Relaxed surfaces of LiPbPd6 (Fm-3m)

Miller indices refer to the conventional cell with roughly a = 7.9 Å. A slab's termination, or an adsorbate's site, needn't be the most stable one. Unless it was free, the lattice is the bulk crystal's, which may come from another functional.

A (111) slab (2 Li, 2 Pb and 12 Pd atoms), relaxed in RPBE with the first 8 atoms held:
16
Lattice="5.7397 0 0 -2.8698 4.9707 0 0 0 21.4496" pbc="T T F"
Pb 0 3.314 5.859
Pd 1.426 0.824 6.03
Pd 4.313 0.824 6.03
Pd 2.87 3.324 6.03
Li 0 0 8.303
Pd 2.87 0 8.303
Pd -1.435 2.485 8.303
Pd 1.435 2.485 8.303
Pd 0 1.656 10.611
Pb 2.87 1.657 10.631
Pd -1.436 4.143 10.611
Pd 1.436 4.143 10.611
Li 0 3.314 12.829
Pd 1.418 0.819 12.923
Pd 4.322 0.819 12.923
Pd 2.87 3.333 12.923

A (111) slab (2 Li, 2 Pb and 12 Pd atoms), relaxed in RPBE with the first 8 atoms held:
16
Lattice="5.7397 0 0 -2.8698 4.9707 0 0 0 21.4496" pbc="T T F"
Pd 1.42 0.82 5.997
Pd 4.32 0.82 5.997
Pd 2.87 3.332 5.997
Li 0 3.314 6.087
Pd 0 1.657 8.303
Pb 2.87 1.657 8.303
Pd -1.435 4.142 8.303
Pd 1.435 4.142 8.303
Li 0 0 10.617
Pd -1.419 2.495 10.619
Pd 1.419 2.495 10.619
Pd 0 4.952 10.619
Pd 1.427 0.824 12.885
Pd 4.313 0.824 12.885
Pd 2.87 3.323 12.885
Pb 0 3.314 13.079

A (111) slab with C added as an adsorbate (1 C, 6 Li, 6 Pb and 36 Pd atoms), relaxed in RPBE with the first 24 atoms held:
49
Lattice="0 9.9414 0 -8.6095 4.9707 0 0 0 21.4496" pbc="T T F"
Pb -5.74 3.314 5.859
Pb 0 3.314 5.859
Pb -2.87 8.284 5.859
Pd -1.426 0.824 6.03
Pd -2.87 3.324 6.03
Pd -7.183 5.794 6.03
Pd -4.296 5.794 6.03
Pd -1.443 5.794 6.03
Pd -5.74 8.294 6.03
Pd 0 8.294 6.03
Pd -7.166 10.765 6.03
Pd -4.313 10.765 6.03
Li 0 0 8.303
Pd -4.305 2.485 8.303
Pd -1.435 2.485 8.303
Pd -5.74 4.971 8.303
Li -2.87 4.971 8.303
Pd 0 4.971 8.303
Pd -7.175 7.456 8.303
Pd -4.305 7.456 8.303
Pd -1.435 7.456 8.303
Li -5.74 9.941 8.303
Pd -2.87 9.941 8.303
Pd -7.175 12.427 8.303
Pb -2.87 1.657 10.573
Pd -7.176 4.143 10.627
Pb -5.74 6.628 10.624
Pd -2.87 6.626 10.627
Pb 0 6.628 10.624
Pd -7.173 9.114 10.627
Pd -0.014 1.661 10.655
Pd -4.301 4.128 10.655
Pd -1.439 4.128 10.655
Pd -4.294 9.124 10.655
Pd -1.446 9.124 10.655
Pd -5.725 11.602 10.655
Li -5.768 3.33 12.884
Pd -7.164 5.776 12.939
Pd -4.29 5.819 12.939
Pd -1.449 5.819 12.939
Li -8.582 8.301 12.884
Pd -5.764 8.287 12.939
Li -2.87 8.252 12.884
Pd -7.185 10.747 12.939
Pd -8.585 13.258 12.939
Pd -1.358 0.784 13.067
Pd -2.87 3.403 13.067
Pd -4.382 10.725 13.067
C -2.87 1.657 13.78

A (111) slab with C added as an adsorbate (1 C, 6 Li, 6 Pb and 36 Pd atoms), relaxed in RPBE with the first 24 atoms held:
49
Lattice="0 9.9414 0 -8.6095 4.9707 0 0 0 21.4496" pbc="T T F"
Pb -5.74 3.314 5.859
Pb 0 3.314 5.859
Pb -2.87 8.284 5.859
Pd -1.426 0.824 6.03
Pd -2.87 3.324 6.03
Pd -7.183 5.794 6.03
Pd -4.296 5.794 6.03
Pd -1.443 5.794 6.03
Pd -5.74 8.294 6.03
Pd 0 8.294 6.03
Pd -7.166 10.765 6.03
Pd -4.313 10.765 6.03
Li 0 0 8.303
Pd -4.305 2.485 8.303
Pd -1.435 2.485 8.303
Pd -5.74 4.971 8.303
Li -2.87 4.971 8.303
Pd 0 4.971 8.303
Pd -7.175 7.456 8.303
Pd -4.305 7.456 8.303
Pd -1.435 7.456 8.303
Li -5.74 9.941 8.303
Pd -2.87 9.941 8.303
Pd -7.175 12.427 8.303
Pd -0.009 1.658 10.613
Pd -7.169 4.15 10.613
Pd -4.31 4.15 10.613
Pd -1.438 4.134 10.613
Pb -5.74 6.646 10.642
Pd -2.861 6.629 10.613
Pd -7.187 9.106 10.647
Pd -4.293 9.106 10.647
Pd -1.431 9.104 10.613
Pb -8.593 11.589 10.642
Pd -5.74 11.612 10.647
Pb -2.886 11.589 10.642
Pd -2.892 3.328 12.921
Li -0.048 3.286 12.878
Li -5.74 3.37 12.878
Pd -7.198 5.811 12.921
Pd -4.281 5.811 12.921
Pd -1.437 5.773 12.921
Li -2.821 8.257 12.878
Pd -1.433 10.744 12.921
Pd -8.588 13.27 12.921
Pd -5.74 8.292 13.102
Pd -7.168 10.766 13.102
Pd -4.311 10.766 13.102
C -5.74 9.941 14.07

A (111) slab with CH3 added as an adsorbate (1 C, 3 H, 6 Li, 6 Pb and 36 Pd atoms), relaxed in RPBE with the first 24 atoms held:
52
Lattice="0 9.9414 0 -8.6095 4.9707 0 0 0 21.4496" pbc="T T F"
Pb -5.74 3.314 5.859
Pb 0 3.314 5.859
Pb -2.87 8.284 5.859
Pd -1.426 0.824 6.03
Pd -2.87 3.324 6.03
Pd -7.183 5.794 6.03
Pd -4.296 5.794 6.03
Pd -1.443 5.794 6.03
Pd -5.74 8.294 6.03
Pd 0 8.294 6.03
Pd -7.166 10.765 6.03
Pd -4.313 10.765 6.03
Li 0 0 8.303
Pd -4.305 2.485 8.303
Pd -1.435 2.485 8.303
Pd -5.74 4.971 8.303
Li -2.87 4.971 8.303
Pd 0 4.971 8.303
Pd -7.175 7.456 8.303
Pd -4.305 7.456 8.303
Pd -1.435 7.456 8.303
Li -5.74 9.941 8.303
Pd -2.87 9.941 8.303
Pd -7.175 12.427 8.303
Pd -0.005 1.639 10.612
Pd -4.3 4.142 10.61
Pd -1.42 4.126 10.609
Pd -2.865 6.609 10.611
Pd -7.154 9.085 10.621
Pd -4.327 9.085 10.621
Pd -1.45 9.097 10.609
Pb -8.602 11.581 10.629
Pd -5.74 11.591 10.612
Pb -2.878 11.58 10.629
Pd -7.179 14.085 10.612
Pb -5.74 6.623 10.662
Li -8.584 8.246 12.846
Li -2.897 8.245 12.842
Li -5.739 13.247 12.824
Pd -2.868 3.31 12.904
Pd -7.185 5.766 12.948
Pd -4.295 5.765 12.945
Pd -1.452 5.754 12.917
Pd -0.003 8.282 12.904
Pd -7.156 10.735 12.919
Pd -4.326 10.733 12.92
Pd -1.42 10.724 12.918
Pd -5.742 8.263 13.094
C -5.767 7.96 15.151
H -6.201 6.998 15.454
H -4.736 8.036 15.524
H -6.373 8.789 15.546

A (111) slab with CH3 added as an adsorbate (1 C, 3 H, 6 Li, 6 Pb and 36 Pd atoms), relaxed in RPBE with the first 24 atoms held:
52
Lattice="0 9.9414 0 -8.6095 4.9707 0 0 0 21.4496" pbc="T T F"
Pb -5.74 3.314 5.859
Pb 0 3.314 5.859
Pb -2.87 8.284 5.859
Pd -1.426 0.824 6.03
Pd -2.87 3.324 6.03
Pd -7.183 5.794 6.03
Pd -4.296 5.794 6.03
Pd -1.443 5.794 6.03
Pd -5.74 8.294 6.03
Pd 0 8.294 6.03
Pd -7.166 10.765 6.03
Pd -4.313 10.765 6.03
Li 0 0 8.303
Pd -4.305 2.485 8.303
Pd -1.435 2.485 8.303
Pd -5.74 4.971 8.303
Li -2.87 4.971 8.303
Pd 0 4.971 8.303
Pd -7.175 7.456 8.303
Pd -4.305 7.456 8.303
Pd -1.435 7.456 8.303
Li -5.74 9.941 8.303
Pd -2.87 9.941 8.303
Pd -7.175 12.427 8.303
Pd -0.005 1.649 10.616
Pd -1.421 4.134 10.609
Pd -7.177 4.177 10.636
Pd -4.296 4.151 10.599
Pd -2.873 6.615 10.599
Pd -7.171 9.121 10.616
Pd -4.336 9.098 10.636
Pd -1.452 9.106 10.609
Pb -8.607 11.612 10.626
Pd -5.742 11.616 10.609
Pb -2.88 11.589 10.626
Pb -5.755 6.637 10.679
Li -5.737 3.348 12.827
Li -2.898 8.265 12.827
Pd -2.857 3.33 12.904
Pd -4.274 5.781 12.939
Pd -1.443 5.78 12.904
Li -8.555 8.253 12.883
Pd -0.002 8.327 12.911
Pd -4.343 10.75 12.911
Pd -1.445 10.74 12.909
Pd -7.154 10.793 12.909
Pd -7.193 5.849 13.029
Pd -5.792 8.276 13.029
C -6.835 7.26 14.799
H -7.751 7.789 15.101
H -6.852 6.259 15.273
H -5.977 7.775 15.273
